Relaxed surfaces of BiSbTa6 (Pm-3)

Miller indices refer to the conventional cell with roughly a = 5.3 Å. A slab's termination, or an adsorbate's site, needn't be the most stable one. Unless it was free, the lattice is the bulk crystal's, which may come from another functional.

A (110) slab (6 Bi, 6 Sb and 36 Ta atoms), relaxed in r2SCAN:
48
Lattice="5.3068 0 0 0 15.0098 0 0 0 26.1573" pbc="T T F"
Bi 0 10.593 6.598
Ta 1.295 12.979 7.841
Ta 4.012 12.979 7.841
Ta 2.653 10.351 8.427
Ta 0 0.791 8.453
Ta 2.653 2.404 8.656
Bi 0 3.907 8.842
Sb 2.653 7.557 9.241
Ta 0 11.084 9.519
Sb 2.653 14.835 9.567
Ta 2.653 4.66 10.157
Ta 0 6.932 10.216
Ta 2.653 12.059 10.378
Ta 0 13.961 10.36
Ta 1.331 1.984 11.088
Ta 3.976 1.984 11.088
Ta 1.311 9.397 11.323
Ta 3.995 9.397 11.323
Ta 0 4.775 11.893
Ta 2.653 6.593 12.036
Ta 0 12.108 12.279
Ta 2.653 13.936 12.297
Sb 2.653 3.841 12.94
Bi 0 0 13.079
Bi 0 7.505 13.079
Sb 2.653 11.168 13.217
Ta 2.653 1.074 13.86
Ta 0 2.902 13.879
Ta 2.653 8.416 14.121
Ta 0 10.235 14.264
Ta 1.311 5.613 14.834
Ta 3.995 5.613 14.834
Ta 1.331 13.026 15.069
Ta 3.976 13.026 15.069
Ta 0 1.049 15.797
Ta 2.653 2.95 15.78
Ta 0 8.078 15.941
Ta 2.653 10.35 16
Sb 2.653 0.175 16.591
Ta 0 3.926 16.639
Sb 2.653 7.453 16.916
Bi 0 11.102 17.316
Ta 2.653 12.606 17.502
Ta 2.653 4.659 17.73
Ta 0 14.219 17.704
Ta 1.295 2.03 18.316
Ta 4.012 2.03 18.316
Bi 0 4.417 19.559

A (110) slab (3 Bi, 3 Sb and 18 Ta atoms), relaxed in r2SCAN with the first 8 atoms held:
24
Lattice="5.3068 0 0 0 7.5049 0 0 0 25.2274" pbc="T T F"
Bi 0 0 11.202
Sb 2.653 3.752 11.202
Ta 2.653 0.946 12.149
Ta 0 2.822 12.132
Ta 1.338 5.629 13.079
Ta 3.969 5.629 13.079
Ta 0 0.93 14.025
Ta 2.653 2.806 14.009
Bi 0 3.784 7.333
Sb 2.653 7.436 7.518
Ta 2.653 4.489 8.434
Ta 0 6.773 8.394
Ta 1.337 1.897 9.406
Ta 3.97 1.897 9.406
Ta 0 4.748 10.225
Ta 2.653 6.47 10.262
Bi 0 3.798 14.887
Sb 2.653 7.47 14.881
Ta 2.653 4.74 16.176
Ta 0 6.56 16.166
Ta 1.333 1.858 16.668
Ta 3.974 1.858 16.668
Ta 0 4.391 17.648
Ta 2.653 6.909 17.622
